Relaxed structures: GaSb/Al0.125Ga0.875Sb on GaAs0.0625Sb0.9375(001)

Each layer is strained to the substrate's lattice, and an alloy is one quasirandom cell.

Bulk Al0.125Ga0.875Sb, strained in its (001) plane (2 Al, 14 Ga and 16 Sb atoms), relaxed in r2SCAN+rVV10:
32
Lattice="8.5984 0 0 0 8.5984 0 0 0 12.2985" pbc="T T T"
Ga 0.002 4.302 0.762
Ga 4.297 4.302 0.764
Al 0.002 8.595 0.765
Ga 4.296 8.596 0.767
Sb 2.158 0 2.316
Sb 2.15 4.299 2.306
Sb 6.449 4.307 2.296
Sb 6.44 8.589 2.306
Al 6.446 2.151 3.847
Ga 2.153 6.446 3.848
Ga 6.446 6.445 3.846
Ga 2.153 2.153 3.85
Sb 0.009 2.15 5.39
Sb 4.291 2.152 5.394
Sb 0 6.449 5.381
Sb 4.299 6.447 5.385
Ga 0.003 4.302 6.922
Ga 4.296 4.302 6.922
Ga 0.003 8.596 6.922
Ga 4.296 8.596 6.923
Sb 6.449 0 8.456
Sb 2.152 4.302 8.455
Sb 6.446 4.299 8.451
Sb 2.15 8.596 8.459
Ga 2.152 2.153 9.989
Ga 6.446 2.153 9.988
Ga 2.152 6.446 9.988
Ga 6.446 6.446 9.988
Sb 0 2.158 11.52
Sb 4.299 2.15 11.53
Sb 0.003 6.44 11.516
Sb 4.297 6.449 11.526

A superlattice of the two layers (4 Al, 44 Ga and 48 Sb atoms), relaxed in r2SCAN:
96
Lattice="8.5984 0 0 0 8.5984 0 0 0 36.857" pbc="T T T"
Ga 0.003 4.301 0.765
Ga 4.297 4.302 0.77
Ga 0.003 8.596 0.764
Ga 4.297 8.597 0.766
Sb 6.449 0 2.298
Sb 2.149 4.303 2.304
Sb 6.45 4.3 2.3
Sb 2.149 8.595 2.302
Ga 2.149 2.15 3.834
Ga 6.449 2.15 3.834
Ga 2.149 6.449 3.838
Ga 6.449 6.449 3.835
Sb 0 2.15 5.369
Sb 4.299 2.15 5.369
Sb -0.001 6.449 5.371
Sb 4.3 6.449 5.37
Ga -0.001 0.001 6.904
Ga 4.299 0.001 6.904
Ga -0.001 4.299 6.904
Ga 4.299 4.299 6.904
Sb 2.149 0 8.437
Sb 6.449 0 8.437
Sb 2.149 4.299 8.437
Sb 6.449 4.299 8.438
Ga 2.149 2.15 9.97
Ga 6.449 2.15 9.97
Ga 2.149 6.449 9.97
Ga 6.449 6.449 9.97
Sb 0 2.15 11.505
Sb 4.299 2.149 11.504
Sb 0 6.449 11.505
Sb 4.299 6.45 11.504
Ga 0 0 13.039
Ga 4.299 0 13.038
Ga 0 4.299 13.038
Ga 4.299 4.299 13.036
Sb 2.15 0.001 14.573
Sb 6.448 0 14.575
Sb 2.152 4.298 14.57
Sb 6.446 4.299 14.571
Ga 2.152 2.152 16.107
Ga 6.446 2.152 16.108
Ga 2.152 6.446 16.103
Ga 6.446 6.446 16.107
Sb 4.299 2.15 17.648
Sb 0 2.157 17.64
Sb 0.003 6.44 17.635
Sb 4.296 6.449 17.643
Ga 0.002 4.301 19.178
Ga 4.297 4.302 19.181
Al 0.002 8.595 19.181
Ga 4.296 8.596 19.182
Sb 2.157 0 20.73
Sb 2.15 4.299 20.721
Sb 6.449 4.305 20.712
Sb 6.441 8.59 20.721
Al 6.446 2.15 22.26
Ga 2.153 2.152 22.263
Ga 2.153 6.446 22.26
Ga 6.446 6.445 22.258
Sb 0.007 2.15 23.801
Sb 4.293 2.152 23.805
Sb 0 6.449 23.793
Sb 4.3 6.447 23.797
Ga 0.003 4.301 25.333
Ga 4.297 4.301 25.334
Ga 0.003 8.596 25.334
Ga 4.297 8.596 25.335
Sb 6.449 0 26.867
Sb 2.152 4.302 26.866
Sb 6.447 4.299 26.863
Sb 2.15 8.596 26.87
Ga 2.152 2.153 28.398
Ga 6.446 2.153 28.398
Ga 2.153 6.446 28.398
Ga 6.446 6.446 28.398
Sb 4.299 2.15 29.939
Sb 0 2.156 29.93
Sb 0.003 6.442 29.926
Sb 4.297 6.449 29.936
Ga 0.002 4.302 31.467
Ga 4.297 4.302 31.471
Al 0.001 8.596 31.472
Ga 4.296 8.596 31.474
Sb 2.157 0 33.02
Sb 2.149 4.299 33.01
Sb 6.449 4.306 33.001
Sb 6.441 8.59 33.012
Al 6.446 2.151 34.55
Ga 6.446 6.444 34.549
Ga 2.154 2.153 34.552
Ga 2.153 6.446 34.55
Sb 0.008 2.15 36.09
Sb 4.292 2.153 36.096
Sb 0 6.448 36.082
Sb 4.299 6.446 36.088
